Relaxed structures: Fm-3m Au(111) on Pna21 ZnSiN2(120)

8 cells of Au(111) on 1 of ZnSiN2(120), with [1-21] along [001]; the film is strained by +4.7% and −0.3% in the plane and −2.9% along its normal. The learned potential PET-MAD placed the film on the substrate, for up to three pairs of terminations. DFT then relaxed up to 6 Å on each side of the interface, with the rest of the substrate held and the rest of the film rigid, and the same atoms of each slab alone.

The interface (Au40N56Si28Zn28), relaxed in r2SCAN+rVV10:
152
Lattice="5.0186 0 0 0 12.1801 0 0 0 43.2" pbc="T T F"
N 3.226 1.044 7.269
N 2.989 9.903 7.396
N 3.272 4.251 7.62
N 2.982 7.072 7.749
Zn 4.835 10.136 7.659
Si 4.744 1.057 7.812
Zn 4.889 7.108 7.767
Si 4.873 4.071 7.857
Zn 2.453 11.615 8.052
N 0.505 2.55 8.165
Zn 2.483 2.528 8.255
N 0.779 5.401 8.263
Si 2.526 5.588 8.396
Si 2.53 8.623 8.377
N 0.499 11.882 8.478
N 0.771 8.62 8.61
N 3.276 8.717 9.999
N 2.964 5.45 10.112
Si 5.004 8.747 10.173
Si 5.011 11.761 10.185
N 3.297 11.938 10.247
Zn 4.991 2.558 10.316
Zn 4.988 5.671 10.267
N 2.979 2.573 10.38
N 0.497 10.256 10.882
N 0.784 0.885 11.017
Zn 2.533 10.252 11.05
Si 2.529 1.035 11.09
Si 2.513 4.092 11.1
Zn 2.518 7.208 11.072
N 0.488 7.388 11.158
N 0.767 4.111 11.283
N 3.28 4.243 12.652
N 2.985 0.962 12.787
Si 5.015 4.251 12.838
Si 5.015 7.296 12.837
Zn 0 1.159 12.869
N 3.28 7.456 12.932
Zn 0 10.291 12.863
N 2.985 10.27 13.075
N 0.476 5.775 13.55
N 0.771 8.589 13.693
Zn 2.51 2.705 13.756
N 0.476 2.902 13.838
Zn 2.51 5.754 13.762
Si 2.506 8.749 13.789
Si 2.506 11.793 13.788
N 0.771 11.801 13.974
N 3.28 11.934 15.332
Si 5.015 2.806 15.517
Zn 0 5.801 15.544
N 2.985 8.653 15.468
Zn 0 8.85 15.55
Si 5.015 11.942 15.518
N 3.28 2.966 15.613
N 2.985 5.78 15.756
N 0.476 1.286 16.231
Zn 2.51 1.264 16.443
N 0.771 4.099 16.374
Zn 2.51 10.396 16.437
Si 2.506 4.26 16.469
Si 2.506 7.304 16.468
N 0.476 10.593 16.519
N 0.771 7.312 16.654
N 3.28 7.445 18.013
N 2.985 4.164 18.149
Zn 0 1.312 18.225
Zn 0 4.361 18.231
Si 5.015 7.453 18.199
Si 5.015 10.497 18.198
N 3.28 10.657 18.294
N 2.985 1.291 18.437
N 0.476 8.976 18.911
Si 2.506 2.814 19.149
Zn 2.51 5.907 19.117
Zn 2.51 8.955 19.123
N 0.771 11.79 19.055
N 0.476 6.104 19.199
Si 2.506 11.95 19.15
N 0.771 2.822 19.335
N 3.277 2.956 20.701
N 2.988 11.87 20.837
Si 5.016 2.968 20.883
Si 0.003 6.016 20.881
Zn 0.006 9.008 20.909
Zn 0.001 12.059 20.909
N 3.283 6.176 20.959
N 2.992 8.999 21.104
N 0.478 4.49 21.588
N 0.776 7.311 21.721
Zn 2.504 1.424 21.805
Zn 2.502 4.488 21.763
Si 2.504 7.478 21.799
Si 2.502 10.513 21.828
N 0.47 1.619 21.886
N 0.768 10.527 21.991
N 3.288 10.643 23.381
N 3.015 7.386 23.469
Si 0.02 1.515 23.582
Zn 0.002 4.508 23.608
Zn 0.001 7.586 23.638
Si 0.015 10.65 23.565
N 3.298 1.708 23.7
N 3.015 4.541 23.775
N 0.509 12.175 24.231
N 0.794 2.824 24.385
Si 2.426 6.068 24.426
Si 2.489 3.031 24.479
Zn 2.507 9.086 24.49
N 0.538 9.296 24.473
Zn 2.506 12.142 24.476
N 0.745 6.026 24.574
Au 2.889 7.251 26.599
Au 0.149 9.087 26.578
Au 0.283 12.069 26.615
Au 2.864 1.37 26.732
Au 0.331 2.834 26.713
Au 2.899 4.23 26.695
Au 0.323 5.865 26.693
Au 2.771 10.599 26.716
Au 1.137 7.487 28.934
Au 3.628 8.911 28.927
Au 1.151 1.304 29.01
Au 3.712 2.864 29.045
Au 1.174 4.418 29.004
Au 3.68 5.9 28.992
Au 1.1 10.448 28.987
Au 3.676 11.991 29.013
Au 4.477 1.339 31.297
Au 1.967 2.861 31.297
Au 4.477 4.384 31.297
Au 1.967 5.907 31.297
Au 4.477 7.429 31.297
Au 1.967 8.951 31.297
Au 4.477 10.474 31.297
Au 1.967 11.997 31.297
Au 2.783 1.335 33.593
Au 0.274 2.858 33.593
Au 2.783 4.38 33.593
Au 0.274 5.903 33.593
Au 2.783 7.425 33.593
Au 0.274 8.948 33.593
Au 2.783 10.47 33.593
Au 0.274 11.993 33.593
Au 1.092 1.335 35.938
Au 3.601 2.857 35.938
Au 1.092 4.38 35.938
Au 3.601 5.902 35.938
Au 1.092 7.425 35.938
Au 3.601 8.948 35.938
Au 1.092 10.47 35.938
Au 3.601 11.993 35.938

The strained slab of Fm-3m Au(111) alone (Au40), relaxed in r2SCAN+rVV10:
40
Lattice="5.0186 0 0 0 12.1801 0 0 0 22.4" pbc="T T F"
Au 2.874 1.351 6.597
Au 0.365 2.874 6.597
Au 2.875 4.395 6.597
Au 0.366 5.915 6.597
Au 2.874 7.44 6.597
Au 0.364 8.963 6.598
Au 2.874 10.484 6.598
Au 0.365 12.009 6.598
Au 1.146 1.353 8.904
Au 3.656 2.875 8.904
Au 1.147 4.397 8.904
Au 3.656 5.92 8.903
Au 1.146 7.442 8.903
Au 3.655 8.965 8.904
Au 1.146 10.488 8.904
Au 3.655 12.01 8.903
Au 4.463 1.355 11.199
Au 1.953 2.878 11.199
Au 4.463 4.4 11.199
Au 1.953 5.923 11.199
Au 4.463 7.445 11.199
Au 1.953 8.968 11.199
Au 4.463 10.49 11.199
Au 1.953 12.013 11.199
Au 2.769 1.351 13.494
Au 0.26 2.874 13.494
Au 2.769 4.396 13.494
Au 0.26 5.919 13.494
Au 2.769 7.441 13.494
Au 0.26 8.964 13.494
Au 2.769 10.487 13.494
Au 0.26 12.009 13.494
Au 1.078 1.351 15.839
Au 3.587 2.874 15.839
Au 1.078 4.396 15.839
Au 3.587 5.919 15.839
Au 1.078 7.441 15.839
Au 3.587 8.964 15.839
Au 1.078 10.486 15.839
Au 3.587 12.009 15.839
